Relaxed surfaces of S10Sc2Al8Te8Mg3 (R-3m)

Miller indices refer to the conventional cell with roughly a = 3.9 Å, c = 168.9 Å. A slab's termination, or an adsorbate's site, needn't be the most stable one. Unless it was free, the lattice is the bulk crystal's, which may come from another functional.

A (0001) slab (8 Al, 3 Mg, 10 S, 2 Sc and 8 Te atoms), relaxed in r2SCAN+rVV10:
31
Lattice="3.941 0 0 -1.9705 3.413 0 0 0 68.3167" pbc="T T F"
S 0 0 6.511
Sc 1.971 1.138 7.603
S 0 2.275 9.145
Al 0 2.275 11.312
Te 0 0 12.611
Te 1.971 1.138 16.243
Al 0 2.275 17.544
S 0 2.275 19.712
Mg 0 0 21.006
S 1.971 1.138 22.3
Al 1.971 1.138 24.468
Te 0 2.275 25.769
Te 0 0 29.396
Al 1.971 1.138 30.697
S 1.971 1.138 32.864
Mg 0 2.275 34.158
S 0 0 35.452
Al 0 0 37.62
Te 1.971 1.138 38.921
Te 0 2.275 42.548
Al 0 0 43.849
S 0 0 46.017
Mg 1.971 1.138 47.311
S 0 2.275 48.605
Al 0 2.275 50.772
Te 0 0 52.074
Te 1.971 1.138 55.706
Al 0 2.275 57.005
S 0 2.275 59.172
Sc 0 0 60.714
S 1.971 1.138 61.805

A (0001) slab (16 Al, 6 Mg, 20 S, 4 Sc and 16 Te atoms), relaxed in r2SCAN+rVV10 with the first 32 atoms held:
62
Lattice="3.941 0 0 -1.9705 3.413 0 0 0 124.6483" pbc="T T F"
Mg 0 2.275 34.158
S 0 0 35.418
Al 0 0 37.572
Te 1.971 1.138 38.848
Te 0 2.275 42.173
Al 0 0 43.449
S 0 0 45.603
Mg 1.971 1.138 46.862
S 0 2.275 48.121
Al 0 2.275 50.275
Te 0 0 51.551
Te 1.971 1.138 54.869
Al 0 2.275 56.142
S 0 2.275 58.294
Sc 0 0 59.799
S 1.971 1.138 60.867
S 0 2.275 63.782
Sc 0 0 64.85
S 1.971 1.138 66.354
Al 1.971 1.138 68.506
Te 0 2.275 69.779
Te 0 0 73.098
Al 1.971 1.138 74.373
S 1.971 1.138 76.527
Mg 0 2.275 77.786
S 0 0 79.046
Al 0 0 81.2
Te 1.971 1.138 82.475
Te 0 2.275 85.801
Al 0 0 87.077
S 0 0 89.231
Mg 1.971 1.138 90.49
S 0 0 6.515
Sc 1.971 1.138 7.606
S 0 2.275 9.148
Al 0 2.275 11.314
Te 0 0 12.613
Te 1.971 1.138 16.238
Al 0 2.275 17.539
S 0 2.275 19.707
Mg 0 0 21.001
S 1.971 1.138 22.295
Al 1.971 1.138 24.462
Te 0 2.275 25.763
Te 0 0 29.386
Al 1.971 1.138 30.687
S 1.971 1.138 32.854
S 0 2.275 91.794
Al 0 2.275 93.961
Te 0 0 95.262
Te 1.971 1.138 98.885
Al 0 2.275 100.186
S 0 2.275 102.354
Mg 0 0 103.648
S 1.971 1.138 104.942
Al 1.971 1.138 107.109
Te 0 2.275 108.41
Te 0 0 112.035
Al 1.971 1.138 113.334
S 1.971 1.138 115.501
Sc 0 2.275 117.042
S 0 0 118.133
